Relaxed structures from a DFT study of an O vacancy near the interface of SiO2 on 4H-SiC(1-100)

They can include metastable forms and reference structures, such as a clean host or a free molecule. Learned potentials proposed many of the starting structures, and made any amorphous part.

A periodic cell (C160H8O137Si224), relaxed in HSE06:
529
Lattice="12.3112 10.0772 0 -12.3112 10.0772 0 -0.1149 0.7693 25.09" pbc="T T T"
C 4.628 7.198 0.142
Si -4.681 5.17 0.201
Si 4.537 5.281 0.173
C -4.536 7.074 0.207
C 7.776 7.075 0.216
C -7.695 7.195 0.168
C 1.505 7.187 0.246
H -9.266 10.029 0.188
H 3.05 10.035 0.186
Si -4.679 15.248 0.19
Si 4.535 15.359 0.187
Si 1.489 5.296 0.325
Si 1.487 15.373 0.33
C 1.5 17.263 0.254
Si -1.555 5.145 0.37
C -1.558 7.036 0.377
Si -1.553 15.224 0.37
C -1.558 17.116 0.386
Si 3.036 2.788 1.131
C -3.153 4.543 1.144
Si -9.245 7.764 1.143
Si -6.135 7.772 1.065
Si 3.074 7.765 1.129
Si 6.177 7.774 1.061
Si -6.206 12.77 1.149
Si 3.035 12.865 1.132
C -3.152 14.619 1.137
C -6.228 14.655 1.055
C 6.082 14.659 1.067
Si -3.118 2.698 1.243
Si -0.007 2.651 1.173
C -0.001 4.537 1.187
C 3.046 4.682 1.19
Si -3.086 7.757 1.21
Si -0.018 7.761 1.191
Si 9.225 7.759 1.216
C -9.258 9.631 1.212
C -0.065 9.639 1.208
C 3.056 9.632 1.208
C -6.134 9.656 1.175
C -3.109 9.653 1.197
C 6.179 9.658 1.176
C 9.202 9.655 1.198
Si -0.007 12.727 1.172
Si -3.117 12.774 1.239
Si 6.106 12.775 1.157
C -0.002 14.613 1.189
C 3.043 14.758 1.197
Si -0.02 17.839 1.2
C -0.067 19.717 1.211
C 1.539 2.089 2.041
Si -7.709 10.282 2.033
Si 4.603 10.283 2.033
C -7.752 12.181 2.011
C 1.539 12.165 2.039
C 4.559 12.182 2.013
C -1.559 2.082 2.084
Si -10.802 10.273 2.054
Si -4.637 10.268 2.102
Si -1.578 10.264 2.108
Si 1.511 10.272 2.051
Si 7.674 10.269 2.105
Si 10.732 10.265 2.11
C -4.669 12.164 2.077
C -1.559 12.159 2.082
C 7.642 12.165 2.082
Si -6.194 5.22 2.885
Si -3.124 5.213 2.926
Si 6.117 5.219 2.877
C -6.154 7.119 2.863
C -0.017 7.102 2.949
C 3.065 7.141 2.92
C 6.156 7.118 2.858
Si -3.125 15.29 2.923
C 3.062 17.217 2.929
Si -0.02 5.202 2.957
Si 3.054 5.253 2.953
C -3.096 7.109 2.958
Si -0.021 15.279 2.959
Si 3.053 15.33 2.959
C -3.095 17.185 2.962
C -0.017 17.179 2.956
Si -1.562 2.705 3.843
Si 1.521 2.709 3.822
C -4.661 4.596 3.81
C -1.576 4.593 3.823
C 1.52 4.598 3.846
C 4.593 4.602 3.808
Si -4.64 7.737 3.819
Si -1.555 7.733 3.842
Si 1.523 7.748 3.826
Si 7.67 7.736 3.818
Si -7.7 7.754 3.79
Si 4.612 7.754 3.787
C -10.804 9.636 3.831
C -7.709 9.642 3.813
C 1.508 9.636 3.828
C 4.603 9.642 3.812
Si -7.734 12.788 3.802
Si -4.653 12.784 3.835
Si -1.563 12.782 3.841
Si 1.521 12.785 3.821
Si 4.577 12.789 3.804
Si 7.659 12.785 3.838
C -4.662 14.672 3.805
C -1.578 14.669 3.822
C 1.519 14.674 3.849
C 4.592 14.679 3.813
Si -1.556 17.81 3.847
Si 1.521 17.825 3.833
C -4.636 9.625 3.856
C -1.567 9.621 3.861
C 7.676 9.624 3.857
C 10.743 9.622 3.864
Si -0.024 0.186 4.729
C -0.022 2.083 4.714
Si -9.257 10.263 4.704
Si -6.181 10.265 4.713
Si -3.101 10.26 4.739
Si -0.024 10.262 4.726
Si 3.055 10.262 4.703
Si 6.131 10.265 4.713
Si 9.21 10.26 4.74
C -9.26 12.159 4.703
C -6.193 12.159 4.693
C -3.105 12.157 4.72
C -0.023 12.159 4.713
C 3.05 12.158 4.703
C 6.118 12.159 4.695
C 9.207 12.158 4.722
Si -4.648 5.227 5.59
Si -1.57 5.226 5.6
Si 1.51 5.227 5.619
Si 4.592 5.228 5.585
C -7.709 7.125 5.577
C -4.64 7.119 5.594
C -1.56 7.116 5.613
C 1.516 7.121 5.609
C 4.602 7.125 5.574
C 7.671 7.118 5.593
Si -4.649 15.304 5.588
Si -1.571 15.303 5.6
Si 1.509 15.304 5.621
Si 4.592 15.306 5.588
C -1.561 17.193 5.616
C 1.515 17.198 5.614
Si -0.032 2.708 6.485
C -3.103 4.596 6.483
C -0.039 4.597 6.498
C 3.056 4.597 6.495
Si -6.175 7.746 6.475
Si -3.1 7.744 6.492
Si -0.027 7.743 6.503
Si 3.062 7.742 6.483
Si 6.136 7.745 6.474
C -9.262 9.631 6.482
C -6.177 9.633 6.483
C -3.095 9.632 6.506
C -0.027 9.63 6.499
C 3.05 9.631 6.48
C 6.134 9.633 6.483
C 9.216 9.632 6.507
Si -9.266 12.783 6.472
Si -6.184 12.782 6.459
Si -3.099 12.783 6.492
Si -0.032 12.784 6.484
Si 3.045 12.783 6.472
Si 6.127 12.782 6.46
Si 9.213 12.783 6.494
C -6.189 14.67 6.465
C -3.105 14.673 6.482
C -0.041 14.674 6.499
C 3.056 14.674 6.497
C 6.123 14.67 6.466
Si -3.101 17.821 6.493
Si -0.028 17.82 6.507
Si 3.062 17.82 6.486
C -0.027 19.708 6.501
C -7.721 12.155 7.325
C 4.591 12.155 7.325
C -1.558 2.088 7.396
C 1.499 2.08 7.356
Si -10.802 10.263 7.377
Si -7.72 10.26 7.355
Si -4.637 10.264 7.371
Si -1.557 10.267 7.396
Si 1.509 10.262 7.374
Si 4.592 10.26 7.353
Si 7.674 10.264 7.371
Si 10.754 10.267 7.398
C -4.645 12.157 7.351
C -1.559 12.165 7.394
C 1.499 12.157 7.355
C 7.666 12.157 7.352
C -6.166 7.117 8.244
C 6.144 7.117 8.243
Si -6.189 15.302 8.232
Si 6.123 15.302 8.233
Si -3.101 5.229 8.261
Si -0.049 5.226 8.281
Si 3.054 5.223 8.281
C -3.099 7.121 8.267
C -0.037 7.119 8.287
C 3.062 7.117 8.269
Si -3.102 15.306 8.261
Si -0.05 15.303 8.281
Si 3.054 15.3 8.281
C -3.1 17.198 8.268
C -0.038 17.196 8.29
C 3.062 17.195 8.271
Si 1.487 2.697 9.124
C -4.654 4.595 9.092
C 1.488 4.587 9.147
Si -7.689 7.732 9.141
Si -4.635 7.749 9.149
Si 4.622 7.731 9.14
Si 7.675 7.748 9.149
C -7.715 9.616 9.12
C -4.629 9.634 9.141
C 4.597 9.615 9.118
C 7.682 9.633 9.142
Si -7.718 12.782 9.076
Si -4.647 12.785 9.117
Si 1.487 12.774 9.122
Si 4.594 12.782 9.075
Si 7.665 12.785 9.118
C -4.655 14.672 9.092
C 1.489 14.665 9.146
Si -1.558 2.713 9.184
C -1.583 4.605 9.209
C 4.608 4.594 9.164
Si -1.58 7.748 9.182
Si 1.513 7.742 9.151
C -10.81 9.629 9.155
C -1.553 9.637 9.173
C 1.501 9.629 9.152
C 10.757 9.637 9.175
Si -1.559 12.79 9.182
C -1.584 14.682 9.208
C 4.609 14.671 9.164
Si -1.581 17.825 9.184
Si 1.513 17.82 9.153
C -9.259 12.123 9.905
C -6.201 12.147 9.95
C 3.053 12.123 9.903
Si -9.251 10.226 10.006
Si 3.061 10.226 10.002
Si -6.182 10.264 9.987
Si -3.093 10.274 10.042
Si 6.129 10.264 9.987
Si 9.217 10.274 10.043
C 6.11 12.146 9.95
C -3.115 12.157 10.014
C 9.196 12.157 10.015
C -0.014 2.097 10.105
Si -0.023 10.27 10.081
C -0.014 12.174 10.101
Si -0.024 20.347 10.085
Si -4.663 5.234 10.837
Si -4.664 15.311 10.837
Si 1.478 5.234 10.914
C -7.646 7.113 10.926
C -4.631 7.134 10.931
C 1.516 7.125 10.927
C 4.664 7.112 10.925
C 7.679 7.133 10.932
Si 1.48 15.311 10.912
C 1.516 17.202 10.93
Si 4.646 5.219 10.974
Si -1.597 5.256 11.015
C -1.603 7.15 10.989
Si -1.597 15.333 11.014
Si 4.647 15.297 10.973
C -1.604 17.227 10.991
Si -9.278 12.775 11.601
Si 3.034 12.775 11.599
C 3.03 4.586 11.734
Si -6.244 12.752 11.7
Si 6.067 12.752 11.701
C 3.032 14.663 11.732
C -3.194 4.564 11.777
Si 3.108 7.694 11.767
Si -6.136 7.806 11.825
Si -0.033 7.761 11.803
Si 6.174 7.805 11.825
C -9.239 9.567 11.789
C 3.074 9.567 11.783
C -6.173 9.679 11.752
C -3.09 9.697 11.831
C 6.137 9.679 11.752
C 9.218 9.696 11.832
Si -3.103 12.763 11.784
Si 9.208 12.762 11.786
C -6.106 14.625 11.844
C -3.194 14.641 11.777
C 6.206 14.625 11.843
Si -0.034 17.836 11.806
Si 3.109 17.772 11.769
Si -0.015 2.751 11.919
C -0.05 4.648 11.925
Si -3.139 7.821 11.868
C -0.02 9.625 11.879
Si -0.014 12.827 11.915
C -0.048 14.723 11.919
Si -3.142 17.897 11.87
C -0.023 19.701 11.883
C 1.613 2.049 12.645
Si -7.72 10.28 12.641
Si 4.59 10.28 12.638
C 1.613 12.126 12.642
C -7.798 12.17 12.577
C -4.709 12.199 12.624
C 4.513 12.169 12.577
C 7.601 12.199 12.626
C -1.578 2.086 12.708
Si -10.745 10.22 12.686
Si 1.57 10.22 12.679
Si -4.663 10.333 12.66
Si 7.645 10.333 12.662
C -1.577 12.164 12.705
Si -1.55 10.293 12.788
Si 10.756 10.291 12.79
O -3.62 4.943 13.129
O -3.621 15.02 13.129
O 3.275 6.923 13.22
O 3.28 16.999 13.22
O -0.079 7.102 13.303
O -0.082 17.172 13.304
Si 2.98 5.333 13.437
Si 2.984 15.41 13.435
O -5.926 7.509 13.453
O 6.38 7.507 13.453
O -3.343 7.57 13.499
Si -5.161 14.522 13.505
Si 7.151 14.523 13.504
O -3.348 17.646 13.502
Si 0.074 5.509 13.613
Si 0.078 15.578 13.606
H -1.646 2.477 13.731
H -1.643 12.557 13.728
O 2.12 2.526 13.924
O 2.119 12.601 13.922
O -4.998 12.912 13.862
O 7.312 12.913 13.862
H -7.68 9.832 14.046
H 4.629 9.83 14.044
Si -8.552 12.857 14.109
Si 3.758 12.855 14.108
O 1.557 5.247 14.182
O -10.596 9.711 14.217
O -4.703 9.731 14.176
O 1.733 9.705 14.207
O 7.603 9.729 14.178
O 1.56 15.323 14.177
O 3.993 4.403 14.31
Si -4.656 8.105 14.327
Si 7.649 8.103 14.329
O 3.995 14.479 14.308
O -1.492 9.839 14.365
O 10.8 9.832 14.366
O -5.688 5.121 14.836
O -0.927 5.109 14.816
O -5.688 15.193 14.839
O -0.921 15.152 14.799
O -8.119 12.163 15.474
O 4.188 12.166 15.476
Si 1.761 9.003 15.657
Si 1.736 19.077 15.665
O 2.784 7.74 15.759
O 2.762 17.815 15.751
O -4.658 7.833 15.921
O 7.643 7.828 15.923
Si -1.129 9.418 15.892
Si -1.152 19.499 15.897
O 0.235 8.537 15.954
O 0.208 18.608 15.957
O -1.28 3.093 16.43
Si -0.978 4.681 16.374
O -7.253 6.417 16.435
O 5.079 6.419 16.449
Si -0.972 14.751 16.364
Si -6.211 15.239 16.363
Si 6.093 15.248 16.357
O -1.29 13.168 16.457
O -2.353 8.669 16.603
O 9.917 8.72 16.627
O -10.045 10.097 16.746
O 2.284 10.112 16.728
Si -8.339 7.53 16.823
Si 3.993 7.535 16.833
O -0.81 10.694 16.81
O 11.509 10.7 16.798
Si -8.123 12.918 16.906
Si 4.194 12.924 16.906
O -6.841 13.872 16.949
O 5.477 13.874 16.942
O 2.939 3.847 17.089
O -2.194 5.416 17.12
O -7.702 9.029 17.07
O 4.621 9.038 17.075
O 2.949 13.934 17.1
O 0.448 15.001 17.138
O -2.184 15.522 17.081
O 0.442 4.925 17.15
O -4.899 5.284 17.228
Si -3.803 8.346 17.239
O -4.884 15.33 17.229
Si 8.474 8.346 17.256
Si -0.625 2.04 17.466
Si -0.617 12.111 17.478
O 0.921 2.421 17.73
Si -8.73 10.152 17.704
Si 3.589 10.163 17.697
O 0.932 12.499 17.718
Si 1.525 3.92 17.844
Si 1.528 14 17.843
O -8.138 11.647 17.913
O 4.185 11.655 17.915
Si -3.54 5.514 18.013
O -4.522 9.631 17.974
O 7.691 9.57 18.033
Si -3.517 15.593 17.992
O 3.294 7.117 18.238
O 3.265 17.188 18.223
O -3.643 7.128 18.333
O -3.644 17.196 18.33
O -1.31 2.158 18.916
O -1.275 12.228 18.94
O -3.508 4.339 19.149
O -3.437 14.428 19.131
O -9.116 9.605 19.179
O 3.18 9.621 19.169
O 1.815 4.322 19.378
O 1.801 14.409 19.379
Si -4.291 10.203 19.51
Si -8.978 8.031 19.556
Si 3.378 8.056 19.558
O -2.72 9.794 19.645
Si 7.915 10.128 19.59
O 9.514 9.752 19.662
O 7.817 11.825 19.847
O -4.427 11.865 19.794
O 4.889 7.884 20.108
O -7.507 7.788 20.166
Si -3.766 13.339 20.315
Si 8.497 13.307 20.331
O -0.568 8.202 20.35
O -0.638 18.255 20.38
Si -1.067 2.186 20.517
O 2.143 7.641 20.491
O -5.3 9.316 20.476
Si -1.041 12.261 20.542
O 2.067 17.722 20.454
Si -1.623 9.387 20.756
Si -1.672 19.464 20.761
Si 1.199 4.35 20.87
Si 1.202 14.432 20.879
O 0.155 3.121 21
O 0.427 5.772 21.041
Si 6.201 8.189 21.018
O 11.495 10.742 21.024
O 0.184 13.186 21.027
O -2.446 2.799 21.085
Si 0.657 7.377 21.067
Si -6.209 8.075 21.078
O -0.788 10.747 21.065
O -2.419 12.893 21.099
O 0.399 15.837 21.058
Si 0.607 17.445 21.076
O 6.972 6.756 21.24
O -5.391 6.681 21.256
O -4.535 14.303 21.416
O 7.748 14.257 21.454
O 2.414 4.136 21.956
O -2.606 8.953 21.953
O 9.666 9 21.986
O 2.43 14.237 21.954
Si -4.53 5.647 22.176
Si -4.506 15.765 22.157
O -3.085 6.417 22.362
O -3.057 16.519 22.37
O -6.821 8.358 22.54
O 5.533 8.457 22.479
O 0.651 7.912 22.579
O 0.636 17.984 22.585
Si -2.929 7.879 23.079
O -9.37 8.982 23.141
O 2.956 8.988 23.129
Si -2.927 17.976 23.098
Si 2.736 4.508 23.499
Si 2.742 14.594 23.503
Si -7.832 8.938 23.631
Si 4.501 8.959 23.601
O -5.006 5.475 23.729
Si 1.427 8.803 23.656
O -11.544 10.307 23.704
O 0.778 10.309 23.704
O -4.999 15.576 23.707
Si 1.412 18.876 23.663
O 4.087 5.418 23.758
O -7.336 10.499 23.759
O 4.966 10.527 23.768
O 4.092 15.502 23.768
O 1.457 5.423 23.919
O -4.298 8.237 23.924
O 8.014 8.246 23.938
O -1.81 10.944 23.915
O -4.655 10.977 23.883
O 7.653 10.984 23.883
O 10.499 10.952 23.917
O 1.46 15.504 23.923
H -1.621 5.496 24.05
H -1.613 15.582 24.048
O -1.657 8.103 24.062
O -1.651 18.198 24.073
Si -0.324 1.04 24.586
O 2.859 3.266 24.576
Si -0.321 11.115 24.583
Si -6.13 11.197 24.574
Si 6.181 11.209 24.579
Si -3.233 11.284 24.623
Si 9.076 11.288 24.625
O 2.862 13.348 24.576
O -0.087 2.655 24.786
O -0.088 12.732 24.784
O -6.342 12.804 24.762
O 5.974 12.815 24.768
O -3.222 12.904 24.83
O 9.086 12.907 24.834
